Relaxed crystal structures

BaMg6O(AsO4)4 (R-3m), relaxed in r2SCAN:
{"group": "R-3m", "cell": {"a": 6.736, "c": 25.363}, "sites": [["Ba", "3a", 0, 0, 0], ["Mg", "18h", 0.1488, 0.8512, 0.4375], ["As", "6c", 0, 0, 0.1334], ["As", "6c", 0, 0, 0.3175], ["O", "3b", 0, 0, 0.5], ["O", "6c", 0, 0, 0.2004], ["O", "6c", 0, 0, 0.3858], ["O", "18h", 0.1308, 0.8692, 0.7098], ["O", "18h", 0.1373, 0.8627, 0.1146]]}

BaMg6O(PO4)4 (R-3m), relaxed in r2SCAN:
{"group": "R-3m", "cell": {"a": 6.573, "c": 24.311}, "sites": [["Ba", "3a", 0, 0, 0], ["Mg", "18h", 0.1511, 0.8489, 0.4363], ["P", "6c", 0, 0, 0.1333], ["P", "6c", 0, 0, 0.3165], ["O", "3b", 0, 0, 0.5], ["O", "6c", 0, 0, 0.1972], ["O", "6c", 0, 0, 0.3813], ["O", "18h", 0.1237, 0.8763, 0.7075], ["O", "18h", 0.1277, 0.8723, 0.1141]]}

SrCa6O(PO4)4 (R-3m), relaxed in r2SCAN:
{"group": "R-3m", "cell": {"a": 7.041, "c": 24.988}, "sites": [["Sr", "3a", 0, 0, 0], ["Ca", "18h", 0.1556, 0.8444, 0.4358], ["P", "6c", 0, 0, 0.1323], ["P", "6c", 0, 0, 0.3178], ["O", "3b", 0, 0, 0.5], ["O", "6c", 0, 0, 0.1942], ["O", "6c", 0, 0, 0.3798], ["O", "18h", 0.1186, 0.8814, 0.7039], ["O", "18h", 0.1191, 0.8809, 0.1133]]}

RaCa6O(PO4)4 (R-3m), relaxed in r2SCAN:
{"group": "R-3m", "cell": {"a": 7.119, "c": 25.086}, "sites": [["Ra", "3a", 0, 0, 0], ["Ca", "18h", 0.1552, 0.8448, 0.4364], ["P", "6c", 0, 0, 0.1342], ["P", "6c", 0, 0, 0.3166], ["O", "3b", 0, 0, 0.5], ["O", "6c", 0, 0, 0.1957], ["O", "6c", 0, 0, 0.3787], ["O", "18h", 0.1166, 0.8834, 0.7054], ["O", "18h", 0.1184, 0.8816, 0.1156]]}

CaMg6O(AsO4)4 (R-3m), relaxed in r2SCAN:
{"group": "R-3m", "cell": {"a": 6.589, "c": 25.438}, "sites": [["Ca", "3a", 0, 0, 0], ["Mg", "18h", 0.1489, 0.8511, 0.437], ["As", "6c", 0, 0, 0.1339], ["As", "6c", 0, 0, 0.3194], ["O", "3b", 0, 0, 0.5], ["O", "6c", 0, 0, 0.2012], ["O", "6c", 0, 0, 0.387], ["O", "18h", 0.1359, 0.8641, 0.7066], ["O", "18h", 0.1384, 0.8616, 0.1145]]}
